Relaxed structures: BaSnO3/SrZrO3 on Ba0.5Pb0.5SnO3(001)

Each layer is strained to the substrate's lattice, and an alloy is one ordered cell. In a superlattice, the layers' middles were held while the interfaces relaxed.

Bulk SrZrO3, strained in its (001) plane, started from a⁻a⁻c⁻ tilts (SrZrO3), relaxed in r2SCAN:
{"group": "C2/c", "cell": {"a": 10.089, "b": 5.801, "c": 5.801, "beta": 124.8}, "sites": [["O", "4e", 0, 0.3019, 0.25], ["O", "8f", 0.2266, 0.0478, 0.1789], ["Sr", "4e", 0, 0.2561, 0.75], ["Zr", "4d", 0.25, 0.25, 0.5]]}

A superlattice of the two layers (11 Ba, 72 O, 11 Sn, 13 Sr and 13 Zr atoms), relaxed in r2SCAN:
120
Lattice="5.801 0 0 0 5.801 0 0 0 49.5465" pbc="T T T"
O 4.261 1.357 0.132
O 4.45 4.277 0.123
O 0.134 0.006 2.074
Ba 2.91 0 2.102
O 2.785 2.908 2.096
Ba 5.793 2.896 2.099
O 4.367 1.464 4.1
O 4.339 4.367 4.1
Sn 0.011 0 4.152
O 1.468 1.432 4.212
Sn 2.892 2.902 4.157
O 1.432 4.335 4.213
Ba 2.903 0 6.231
O 5.766 0.001 6.228
O 2.936 2.901 6.228
Ba 5.8 2.9 6.23
Sn 0 0 8.3
O 1.45 1.45 8.3
O 4.351 1.45 8.3
Sn 2.901 2.901 8.3
O 1.45 4.351 8.3
O 4.351 4.351 8.3
O 0 0 10.375
Ba 2.901 0 10.375
Ba 0 2.901 10.375
O 2.9 2.901 10.375
Sn 0 0 12.45
O 1.45 1.45 12.45
O 4.351 1.45 12.45
Sn 2.901 2.901 12.45
O 1.45 4.351 12.45
O 4.351 4.351 12.45
O 0 0 14.525
Ba 2.9 0 14.525
Ba 0 2.9 14.525
O 2.901 2.9 14.525
Sn 0.005 0 16.597
O 4.341 1.444 16.63
O 1.436 1.464 16.577
Sn 2.893 2.904 16.597
O 4.361 4.341 16.62
O 1.459 4.363 16.562
Ba 2.901 0.006 18.67
O 2.819 2.918 18.67
Ba 5.796 2.906 18.659
O 0.072 5.783 18.67
O 4.392 1.495 20.626
Sn 5.791 0.006 20.744
Sn 2.909 2.903 20.742
O 4.289 4.412 20.691
O 1.511 1.388 20.841
O 1.435 4.34 20.865
Sr 2.926 0.046 22.713
O 5.575 0.019 22.788
O 3.052 2.812 22.786
Ba 0.008 2.921 22.767
O 1.744 4.629 24.615
O 1.216 1.69 24.773
Zr 2.888 2.886 24.889
Zr 0.035 5.776 24.887
O 4.142 1.226 25.099
O 4.593 4.115 25.123
O 0.384 0.043 26.94
Sr 5.787 2.731 26.937
O 2.522 3.032 26.938
Sr 2.925 5.648 26.899
O 4.134 1.227 28.666
O 4.58 4.118 28.707
Zr 2.911 2.905 28.997
Zr 5.795 5.795 28.998
O 1.237 1.663 29.283
O 1.665 4.561 29.318
Sr 2.866 0.17 31.045
O 3.328 2.786 31.049
Sr 0.037 3.067 31.041
O 5.373 5.704 31.05
O 1.241 1.66 32.781
O 1.659 4.561 32.781
Zr 0 0 33.102
Zr 2.901 2.901 33.102
O 4.142 1.24 33.423
O 4.56 4.141 33.423
O 0.429 0.104 35.158
Sr 5.766 2.731 35.158
O 2.472 3.004 35.158
Sr 2.936 5.632 35.158
O 4.142 1.24 36.892
O 4.56 4.141 36.892
Zr 0 0 37.213
Zr 2.901 2.901 37.213
O 1.241 1.66 37.534
O 1.659 4.561 37.534
Sr 2.865 0.169 39.269
O 3.329 2.797 39.269
Sr 0.035 3.07 39.269
O 5.372 5.697 39.269
O 1.24 1.662 41.004
O 1.659 4.563 41.003
Zr 5.798 0.001 41.322
Zr 2.902 2.902 41.319
O 4.138 1.239 41.642
O 4.563 4.139 41.642
O 0.416 0.107 43.379
Sr 5.768 2.732 43.385
O 2.48 3.01 43.372
Sr 2.93 5.633 43.384
O 4.113 1.219 45.149
O 4.586 4.119 45.155
Zr 2.884 2.899 45.42
Zr 0.011 5.8 45.433
O 1.197 1.71 45.714
O 1.703 4.609 45.716
Sr 2.893 0.127 47.52
O 3.237 2.828 47.48
Sr 5.796 3.025 47.519
O 5.46 5.741 47.487
O 1.343 1.541 49.327
O 1.521 4.463 49.326
Sn 5.785 0.018 49.52
Zr 2.918 2.921 49.521
